Relaxed structures: amorphous Si78H22 at 1.962 g/cm³

A learned potential made each cell by melting and quenching, and DFT then relaxed it at 0 K.

A cell of the glass, at a fixed density (H26Si92), relaxed in r2SCAN+rVV10:
118
Lattice="13.0236 0 0 0 13.0236 0 0 0 13.0236" pbc="T T T"
H 7.914 12.812 0.141
Si 6.604 12.068 0.237
H 4.45 8.692 0.445
Si 5.593 1.036 0.84
H 4.128 1.153 1.062
H 2.54 4.644 1.067
Si 8.673 3.545 1.197
H 12.9 4.919 1.225
Si 5.761 5.622 1.221
Si 8.064 5.817 1.206
H 0.976 7.928 1.193
Si 5.523 8.003 1.224
H 0.807 10.981 1.241
Si 11.069 12.969 1.239
H 1.478 1.499 1.464
Si 7.673 10.484 1.613
Si 10.647 9.782 1.863
Si 12.504 11.202 1.904
Si 6.821 2.413 2.284
Si 9.415 11.774 2.323
H 4.05 12.01 2.313
Si 2.929 4.561 2.508
Si 12.4 4.791 2.628
Si 10.465 3.461 2.74
Si 1.144 7.951 2.675
Si 11.623 1.458 2.93
Si 0.939 1.626 2.853
Si 5.178 4.055 2.853
H 1.316 9.374 3.094
Si 8.58 6.39 3.435
Si 2.976 6.714 3.451
Si 4.874 8.166 3.456
Si 10.272 8.157 3.525
Si 12.329 6.863 3.627
Si 1.19 3.719 3.788
Si 8.046 9.389 3.808
Si 3.891 12.225 3.784
Si 7.356 1.354 4.293
Si 12.826 11.681 4.261
Si 1.727 12.987 4.31
Si 9.026 12.75 4.366
Si 9.285 4.398 4.533
Si 6.841 7.518 4.517
Si 5.1 1.06 4.719
Si 4.369 10.088 4.812
Si 11.201 0.308 4.935
Si 5.221 3.813 5.171
Si 7.535 3.241 5.615
Si 8.305 10.953 5.595
Si 11.198 8.699 5.67
Si 2.715 6.751 5.773
Si 0.196 9.978 5.79
Si 12.072 6.6 5.945
Si 2.099 3.35 5.956
Si 2.485 9.131 5.966
Si 2.061 1.017 6.401
Si 10.445 5.026 6.412
Si 6.12 10.524 6.412
Si 4.695 5.671 6.595
Si 6.737 7.026 6.818
Si 4.345 0.916 6.872
Si 10.847 1.131 7.146
Si 9.994 10.159 7.066
Si 0.911 6.293 7.272
Si 8.773 6.13 7.619
Si 11.464 3.358 7.72
Si 12.163 10.855 7.735
Si 0.769 4.005 7.759
Si 7.638 2.769 7.936
Si 5.087 11.986 7.85
H 4.233 7.812 8.094
Si 6.741 9.017 8.12
Si 5.325 2.591 8.195
Si 3.107 8.802 8.17
Si 1.441 0.289 8.587
Si 8.805 0.772 8.576
Si 4.298 4.627 8.663
Si 12.13 12.982 8.682
H 11.385 7.438 8.891
Si 8.918 9.43 8.975
H 10.914 3.518 9.106
Si 1.25 7.777 9.085
Si 7.95 4.683 9.203
Si 9.921 7.386 9.202
Si 3.836 10.629 9.322
Si 6.7 12.761 9.301
Si 2.262 3.792 9.599
Si 0.068 9.739 9.588
Si 1.759 11.401 9.978
Si 5.188 1.373 10.127
Si 2.752 1.509 10.178
H 9.04 4.618 10.198
Si 5.943 5.363 10.182
Si 5.688 9.515 10.165
H 1.551 7.02 10.338
Si 10.316 12.846 10.274
H 12.823 2.55 10.598
H 9.799 6.821 10.581
H 1.808 4.603 10.769
H 12.161 9.627 10.757
Si 9.2 10.773 10.915
H 9.141 3.232 11.13
Si 6.931 11.257 11.062
Si 5.89 7.445 11.183
Si 1.831 12.993 11.721
H 11.459 4.105 11.849
Si 12.133 2.776 11.899
H 4.588 7.226 11.882
Si 6.273 2.224 12.004
H 3.911 4.128 12.144
H 0.448 0.296 12.18
Si 10.576 1.034 12.245
Si 8.643 2.369 12.222
Si 5.388 4.371 12.247
Si 7.544 7.728 12.929
H 2.652 12.616 12.905
H 0.143 2.807 12.967
Si 9.13 9.524 13.007

A cell of the glass, at a fixed density (H26Si92), relaxed in r2SCAN+rVV10:
118
Lattice="13.0236 0 0 0 13.0236 0 0 0 13.0236" pbc="T T T"
Si 2.017 9.624 0.288
Si 0.594 7.775 0.492
Si 11.713 11.945 0.559
H 8.34 2.986 0.96
Si 2.084 5.909 0.981
H 0.049 12.306 1.04
H 0.125 3.221 1.105
Si 10.116 6.124 1.08
H 10.75 12.933 1.124
Si 4.734 12.987 1.085
Si 2.936 1.489 1.318
Si 11.072 9.798 1.315
Si 7.182 3.804 1.404
Si 5.797 8.588 1.415
Si 4.07 4.757 1.719
H 1.691 0.862 1.862
Si 0.499 4.408 1.936
Si 5.246 10.84 1.913
Si 7.589 11.574 1.924
Si 8.09 5.809 2.207
Si 12.89 8.796 2.527
Si 5 6.741 2.604
Si 7.742 8.168 2.598
Si 2.136 9.552 2.616
Si 11.665 5.589 2.68
Si 6.352 0.351 2.796
Si 2.779 7.305 2.805
Si 9.247 9.963 2.752
Si 3.933 2.854 3.082
Si 6.289 2.63 3.225
H 10.229 2.756 3.284
Si 3.756 10.84 3.806
Si 10.511 4.053 3.971
H 5.763 12.834 4.067
H 12.199 1.199 4.151
Si 1.101 3.958 4.185
Si 12.429 7.198 4.246
Si 8.504 5.084 4.425
H 12.856 11.112 4.372
Si 1.705 6.267 4.542
Si 10.171 8.749 4.645
Si 5.759 7.205 4.751
Si 8.153 7.31 4.886
Si 2.584 2.244 4.993
Si 5.055 9.453 5.238
H 7.682 11.436 5.213
Si 7.211 3.322 5.299
Si 3.121 12.762 5.281
Si 11.688 0.759 5.487
H 10.201 0.89 5.473
Si 12.183 4.074 5.533
H 8.205 2.289 5.725
Si 12.447 11.585 5.738
H 4.392 2.668 6.151
Si 6.65 10.937 6.172
Si 12.179 6.222 6.442
Si 4.831 5.806 6.473
Si 2.725 6.855 6.597
Si 10.828 10.072 6.572
H 5.881 0.935 6.713
Si 5.117 12.674 6.71
Si 5.407 3.562 6.81
Si 1.424 12.046 6.84
H 9.702 11.011 6.899
Si 12.475 2.369 7.037
Si 3.783 8.884 7.075
Si 8.195 7.485 7.175
Si 1.813 2.566 7.357
Si 10.351 6.721 7.776
Si 7.475 9.593 7.938
Si 0.983 6.325 8.087
Si 2.594 10.523 8.067
Si 6.283 6.571 8.152
H 9.725 1.84 8.459
Si 2.03 0.591 8.561
Si 11.01 8.818 8.601
Si 5.463 8.663 8.694
Si 3.995 12.3 8.714
Si 10.928 2.669 8.786
Si 2.353 4.344 8.87
Si 4.872 3.619 9.189
Si 10.556 4.968 9.321
Si 0.018 8.032 9.557
Si 8.989 9.523 9.752
Si 1.548 9.693 9.947
H 8.829 12.62 9.863
Si 6.454 5.179 9.954
H 12.004 12.381 10.224
H 0.919 10.853 10.625
Si 1.122 1.031 10.725
Si 12.111 2.248 10.767
Si 8.729 5.398 10.764
Si 5.125 9.379 10.87
Si 9.082 11.574 10.908
Si 4.649 11.708 10.866
Si 1.675 4.426 11.131
Si 12.177 4.7 11.141
H 11.796 10.166 11.141
Si 4.823 2.391 11.33
Si 8.627 7.789 11.334
Si 11.372 11.584 11.315
Si 3.006 8.663 11.451
H 3.288 11.738 11.51
H 0.954 12.781 11.481
Si 12.364 7.113 11.655
H 11.281 1.551 11.805
Si 5.333 6.05 11.789
Si 2.989 6.311 11.776
Si 5.796 0.311 12.061
Si 2.581 2.364 12.065
Si 6.463 8.065 12.26
Si 10.173 4.508 12.447
Si 7.917 12.525 12.738
Si 10.487 8.03 12.793
H 9.936 3.106 12.875
Si 5.443 4.047 12.947
H 1.263 10.833 12.878
H 8.789 0.697 12.969

A cell of the glass, at a fixed density (H26Si92), relaxed in r2SCAN+rVV10:
118
Lattice="13.0236 0 0 0 13.0236 0 0 0 13.0236" pbc="T T T"
Si 10.742 1.899 0.019
Si 3.365 1.832 0.208
H 0.933 11.018 0.285
H 12.694 8.889 0.374
Si 9.157 5.277 0.599
Si 3.073 4.103 0.738
Si 0.513 12.375 0.757
Si 11.219 12.706 0.833
Si 11.528 8.121 0.918
Si 9.468 9.172 1.093
Si 6.329 7.879 1.291
H 6.307 9.517 1.447
Si 5.091 4.811 1.639
Si 7.243 12.259 1.653
Si 10.176 3.411 1.811
Si 0.998 4.605 1.93
Si 8.458 7.181 1.852
Si 2.832 7.891 1.919
H 4.172 12.49 1.914
Si 3.531 0.781 2.268
Si 5.702 10.621 2.543
Si 4.79 6.916 2.64
Si 8.996 10.92 2.552
Si 1.401 0.039 2.824
Si 12.313 3.343 2.95
Si 3.391 9.916 2.938
Si 1.124 6.74 3.071
Si 12.062 7.914 3.208
Si 10.906 12.228 3.201
Si 7.155 0.881 3.365
Si 12.565 1.09 3.637
Si 8.716 2.648 3.578
Si 5.094 3.938 3.803
Si 12.3 10.255 3.841
Si 4.991 1.627 3.877
Si 1.533 11.047 3.944
Si 8.467 6.391 4.06
Si 7.392 10.449 4.169
Si 7.331 4.332 4.363
Si 10.797 6.432 4.667
Si 12.328 4.607 4.894
H 3.897 12.171 4.95
Si 4.892 7.093 4.985
Si 3.98 9.245 5.108
Si 1.401 5.774 5.217
Si 7.556 12.528 5.226
Si 9.864 12.861 5.349
Si 3.729 5.095 5.416
H 5.162 10.086 5.502
Si 4.209 0.388 5.731
Si 9.695 2.12 5.709
H 2.339 2.833 5.828
Si 7.108 7.296 5.772
Si 12.955 1.059 5.929
Si 11.845 10.168 6.143
Si 2.248 10.427 6.127
Si 7.725 9.432 6.201
Si 2.179 1.455 6.402
Si 11.736 3.01 6.455
Si 7.078 4.091 6.689
Si 11.599 12.364 6.83
Si 10.29 6.887 6.93
Si 9.912 9.198 6.997
H 2.824 11.447 7.062
Si 6.032 12.585 7.052
Si 0.942 6.925 7.242
Si 0.622 9.229 7.25
Si 4.868 4.566 7.438
Si 8.127 6.016 7.414
H 3.647 8.837 7.625
Si 8.361 2.457 7.689
Si 6.384 10.367 7.874
H 11.335 12.552 8.292
Si 11.988 6.233 8.391
H 9.89 9.723 8.397
Si 11.666 3.931 8.598
Si 4.781 8.789 8.599
Si 2.153 1.671 8.7
H 0.58 9.636 8.689
Si 7.028 0.841 8.753
Si 4.779 6.409 8.954
Si 2.418 6.547 9.003
Si 3.93 3.177 9.121
H 7.255 10.604 9.069
H 2.401 0.288 9.207
Si 9.468 3.622 9.473
Si 8.193 5.706 9.722
Si 0.431 2.992 9.796
H 1.961 7.619 9.94
H 8.434 8.812 9.937
H 4.186 9.306 9.867
Si 2.229 4.502 10.038
Si 5.582 1.977 10.221
H 9.146 11.814 10.388
Si 11.43 7.287 10.466
Si 9.149 7.65 10.536
Si 8.284 13.017 10.59
H 12.299 8.469 10.749
Si 6.135 5.922 10.938
H 1.55 0.418 11.09
Si 9.226 2.068 11.234
H 3.778 12.376 11.446
H 5.771 9.202 11.577
Si 4.682 0.501 11.781
H 2.355 8.746 11.885
Si 7.074 2.458 12.028
H 8.762 7.602 11.974
Si 12.792 2.698 12.074
Si 2.241 5.507 12.103
Si 5.455 7.859 12.15
Si 1.342 1.026 12.431
Si 6.854 0.14 12.532
Si 11.197 6.192 12.58
Si 3.086 7.659 12.6
Si 0.099 4.901 12.846
H 8.802 9.534 12.83
Si 6.813 4.592 12.92
H 10.534 11.751 12.918

A cell of the glass, at a fixed density (H26Si92), relaxed in r2SCAN+rVV10:
118
Lattice="13.0236 0 0 0 13.0236 0 0 0 13.0236" pbc="T T T"
Si 10.433 8.717 0.011
H 12.963 10.096 0.156
H 1.26 5.022 0.38
H 2.364 8.643 0.407
Si 11.092 2.016 0.536
Si 9.192 3.396 0.456
H 5.461 8.804 0.768
Si 8.737 11.925 0.758
Si 8.344 8.282 0.946
Si 12.046 9.832 1.319
H 2.196 10.846 1.303
H 1.916 1.359 1.429
H 4.047 0.367 1.523
H 0.056 12.624 1.531
Si 5.392 1.006 1.604
H 5.11 11.29 1.616
H 11.549 6.486 1.715
Si 5.184 7.414 1.687
Si 2.278 9.412 1.679
Si 4.98 3.324 1.791
Si 0.99 4.743 1.825
Si 10.133 0.327 1.885
Si 12.54 2.916 2.238
Si 7.991 10.222 2.229
Si 11.958 11.994 2.307
Si 7.304 6.781 2.437
Si 12.697 6.517 2.678
Si 1.558 1.775 2.829
Si 8.839 3.431 2.791
Si 0.398 8.692 2.816
Si 5.701 10.545 2.776
Si 2.87 3.74 2.934
Si 6.781 4.554 2.99
Si 4.063 8.884 3.05
H 2.326 11.881 3.021
Si 6.443 0.815 3.646
Si 8.755 1.217 3.595
Si 10.994 3.779 3.878
Si 1.906 12.824 4.109
Si 8.789 9.805 4.379
Si 12.788 11.951 4.496
Si 7.923 7.609 4.568
Si 5.74 11.89 4.647
Si 11.678 5.892 4.665
Si 13.013 9.666 4.883
Si 3.451 4.597 5.039
Si 5.828 4.529 5.189
H 11.329 1.164 5.285
Si 3.787 8.277 5.278
Si 6.33 2.268 5.484
Si 10.803 9.842 5.545
Si 3.617 12.128 5.63
H 0.721 1.251 5.695
Si 10.832 2.479 5.817
Si 9.67 6.5 5.809
Si 6.028 7.861 5.939
Si 7.551 11.124 5.893
Si 8.601 1.82 6.139
Si 2.53 6.447 6.086
Si 11.305 11.994 6.368
Si 0.117 6.125 6.514
Si 3.148 10.045 6.652
Si 2.766 3.299 6.849
Si 9.057 12.671 6.823
Si 0.929 1.93 7.013
Si 0.853 9.716 7.083
Si 4.738 2.176 7.202
Si 6.05 5.892 7.168
Si 10.304 8.332 7.216
Si 6.684 9.57 7.371
Si 4.002 0.075 7.68
Si 9.581 5.055 7.737
Si 11.885 2.534 7.934
Si 12.54 7.938 7.899
Si 12.993 11.668 8.031
Si 3.879 6.204 8.07
Si 11.964 4.86 8.214
Si 8.537 2.905 8.305
Si 1.715 0.243 8.422
Si 4.655 9.972 8.48
Si 7.887 6.336 8.692
Si 8.42 8.691 8.666
Si 2.835 4.332 8.946
Si 6.074 0.202 9.012
Si 6.236 2.579 8.984
Si 8.391 12.587 9.067
H 12.374 11.272 9.337
H 1.491 4.61 9.527
Si 4.145 7.977 9.56
H 1.595 0.701 9.84
Si 12.431 6.58 9.826
Si 9.273 1.551 10.15
Si 4.799 11.619 10.146
H 2.866 8.18 10.314
Si 8.366 10.538 10.264
H 0.773 6.469 10.424
Si 3.979 3.137 10.626
H 3.776 1.664 10.72
H 9.789 4.323 10.733
H 12.139 2.9 10.801
Si 7.308 5.715 10.834
H 3.519 12.048 10.779
H 12.287 0.485 10.887
Si 11.43 1.654 11.213
Si 6.357 3.615 11.208
Si 5.66 7.321 11.237
Si 6.445 11.087 11.652
H 11.123 11.479 11.657
Si 11.14 6.788 11.824
Si 9.378 5.2 11.894
Si 7.867 2.01 12.016
Si 9.867 10.755 12.021
H 2.834 6.771 12.639
Si 6.574 8.965 12.598
Si 4.531 4.086 12.671
H 12.166 6.153 12.704
Si 4.251 6.356 12.81
Si 6.881 0.077 12.954

A cell of the glass, at a fixed density (H26Si93), relaxed in r2SCAN+rVV10:
119
Lattice="13.0702 0 0 0 13.0702 0 0 0 13.0702" pbc="T T T"
Si 6.145 9.833 0.086
H 5.707 11.251 0.072
Si 9.865 0.142 0.526
Si 11.56 9.135 0.666
Si 11.7 5.207 0.927
Si 1.765 2.173 1.022
Si 6.634 4.119 1.058
Si 3.827 7.302 1.147
Si 9.36 8.76 1.096
H 3.438 12.103 1.149
Si 2.569 10.878 1.24
Si 8.696 6.618 1.289
Si 1.603 6.704 1.272
Si 0.855 4.462 1.408
H 7.444 11.685 1.369
Si 0.08 0.598 1.503
Si 10.087 2.135 1.737
Si 5.166 5.636 2.094
Si 8.758 11.905 2.051
Si 5.065 0.541 2.337
Si 6.199 9.21 2.347
Si 8.465 3.614 2.515
Si 0.8 11.652 2.528
Si 3.77 9.295 2.576
Si 10.089 5.363 2.682
Si 6.932 6.997 2.803
Si 12.454 9.771 2.784
Si 2.948 1.412 2.974
Si 12.017 2.023 3.094
Si 9.089 9.846 3.083
Si 0.652 7.867 3.198
Si 5.119 11.332 3.221
Si 0.424 3.941 3.589
Si 4.14 4.932 4.072
Si 6.473 1.161 4.197
Si 8.156 12.612 4.171
Si 2.016 12.708 4.218
Si 7.118 10.406 4.274
Si 2.544 3.204 4.375
Si 2.538 8.606 4.412
Si 7.601 3.147 4.625
Si 10.889 10.127 4.567
Si 0.405 6.062 4.709
Si 7.692 6.624 5.016
Si 11.794 0.988 5.137
Si 9.931 5.66 5.1
Si 2.728 6.419 5.171
Si 3.952 11.865 5.16
Si 6.149 4.826 5.326
Si 10.258 12.332 5.252
Si 7.012 8.674 5.895
Si 0.847 0.543 6.008
Si 5.119 0.646 6.046
Si 9.254 3.677 6.216
Si 3.317 9.922 6.174
Si 11.967 6.001 6.488
Si 1.843 2.647 6.555
H 8.278 11.224 6.701
H 10.061 12.309 6.724
Si 11.108 2.428 6.813
Si 10.873 9.46 6.909
Si 4.955 8.472 6.999
H 6.101 13.065 6.971
Si 8.55 9.842 7.191
H 0.761 12.696 7.187
Si 12.899 3.903 7.319
Si 3.791 6.391 7.25
H 2.41 10.355 7.257
Si 4.066 2.363 7.395
Si 5.204 4.515 7.415
H 11.519 10.687 7.476
H 10.787 1.586 8.009
Si 8.803 5.084 8.053
H 1.169 9.627 8.06
Si 11.841 7.698 8.21
H 6.371 1.024 8.925
Si 0.908 8.5 8.981
Si 5.344 9.432 9.089
Si 6.76 4.69 9.172
Si 2.663 6.881 9.228
Si 7.62 9.907 9.275
H 4.472 10.63 9.286
Si 5.006 1.46 9.351
Si 12.768 4.169 9.64
Si 10.474 4.938 9.77
H 4.303 0.262 9.881
H 7.864 11.237 9.906
H 12.833 2.79 10.217
Si 10.618 7.192 10.307
Si 4.662 7.61 10.382
Si 8.438 8.122 10.509
Si 5.43 3.339 10.632
Si 1.596 5.322 10.633
Si 6.731 6.485 10.667
H 8.621 2.75 10.838
H 10.985 10.48 10.945
Si 0.839 9.28 11.187
H 3.296 11.44 11.364
H 12.097 0.608 11.484
Si 9.278 3.927 11.468
Si 3.337 3.932 11.601
Si 2.697 1.67 12.049
Si 12.065 10.562 11.984
H 8.811 10.933 11.993
Si 0.896 7.095 12.133
Si 2.733 10.251 12.068
H 11.999 2.604 12.321
Si 8.286 9.582 12.337
H 5.226 12.73 12.315
Si 4.333 8.604 12.382
H 8.843 0.342 12.528
H 7.63 1.881 12.518
Si 7.762 5.419 12.549
Si 11.71 7.084 12.54
Si 6.26 2.445 12.612
Si 11.986 12.821 12.699
H 3.696 4.827 12.773
Si 10.881 3.321 12.993
Si 4.713 0.848 13.056

A cell of the glass, at a fixed density (H26Si92), relaxed in r2SCAN+rVV10:
118
Lattice="13.0236 0 0 0 13.0236 0 0 0 13.0236" pbc="T T T"
Si 12.489 9.363 0.124
H 8.763 9.11 0.17
Si 1.956 12.612 0.284
Si 9.341 2.551 0.391
Si 0.968 6.092 0.365
H 8.069 3.326 0.476
Si 1.713 10.209 0.471
Si 12.003 4.982 0.795
H 9.276 6.541 0.821
Si 7.091 11.855 0.79
H 6.507 6.499 1.264
Si 5.067 6.914 1.318
H 6.652 3.634 1.355
H 4.207 11.442 1.373
Si 5.242 3.251 1.614
Si 0.479 3.521 1.843
Si 10.383 6.32 1.799
H 8.443 12.835 1.977
Si 11.713 8.27 2.135
Si 5.404 11.002 2.175
Si 12.49 12.851 2.217
Si 0.893 7.339 2.417
Si 2.461 9.182 2.434
Si 4.193 5.09 2.597
Si 1.769 12.951 2.628
Si 10.05 2.526 2.704
Si 4.732 8.765 2.725
Si 12.332 1.936 3.055
Si 9.126 0.353 3.281
Si 5.009 1.796 3.402
Si 2.094 4.254 3.359
Si 9.901 4.822 3.546
Si 2.707 1.902 3.797
Si 10.966 11.951 3.766
H 4.908 5.353 3.895
Si 2.116 10.971 3.905
Si 5.486 12.593 3.906
Si 11.289 9.606 4.071
H 8.648 5.093 4.323
Si 0.834 5.987 4.351
H 5.639 2.535 4.551
Si 7.598 12.723 4.925
Si 11.698 5.286 5.008
Si 5.169 8.296 5.023
Si 0.45 9.688 4.955
H 6.163 7.187 5.122
H 8.098 11.341 5.197
Si 0.009 1.551 5.327
Si 3.663 12.083 5.284
H 8.554 8.592 5.485
H 5.865 9.534 5.485
H 10.412 2.709 5.738
Si 9.984 8.712 5.905
Si 11.694 12.725 5.903
Si 2.336 1.223 6.04
Si 1.267 7.656 5.965
Si 11.757 3.265 6.127
H 8.161 2.481 6.172
H 1.72 4.607 6.444
Si 8.074 1.101 6.738
Si 10.909 6.704 6.718
Si 3.464 7.913 6.657
H 7.141 10.449 6.74
Si 0.106 11.084 6.682
H 5.108 5.533 7.358
Si 1.832 12.383 7.439
Si 4.002 11.624 7.482
Si 10.115 0.247 7.584
Si 2.255 4.471 7.838
Si 12.835 7.532 7.849
Si 3.224 2.353 8.02
H 6.077 3.982 7.966
H 8.582 4.752 8.057
Si 3.926 6.093 8.074
Si 10.222 9.566 8.12
Si 7.213 10.767 8.181
Si 3.741 9.508 8.315
Si 11.575 3.6 8.365
Si 9.939 5.286 8.378
Si 12.485 9.751 8.425
Si 6.891 1.219 8.746
Si 5.376 2.915 8.733
H 9.675 8.43 8.942
Si 9.27 11.49 8.892
Si 5.661 12.29 8.94
Si 0.496 0.288 9.107
Si 5.863 9.339 9.345
Si 10.861 1.628 9.366
Si 0.511 4.445 9.36
H 6.331 6.426 9.921
Si 2.418 1.278 10
Si 12.701 6.498 9.987
Si 8.625 1.96 10.138
Si 0.33 11.135 10.084
Si 2.595 10.313 10.186
H 8.327 3.41 10.349
Si 4.902 6.133 10.282
Si 10.52 5.73 10.6
Si 5.152 3.876 10.904
Si 4.706 11.301 10.901
Si 1.068 2.919 10.992
Si 9.461 11.655 11.253
Si 12.053 1.908 11.44
H 9.757 6.763 11.371
H 6.543 3.905 11.457
Si 5.986 9.379 11.606
Si 0.521 7.679 11.793
Si 2.542 8.77 11.848
Si 11.768 11.195 11.862
Si 3.69 0.686 11.997
Si 8.447 0.706 12.086
Si 10.876 3.838 12.139
Si 4.534 7.595 12.127
Si 6.039 12.991 12.126
Si 8.025 10.192 12.47
Si 3.948 2.928 12.72
Si 12.628 0.073 12.901
Si 1.833 3.89 12.968
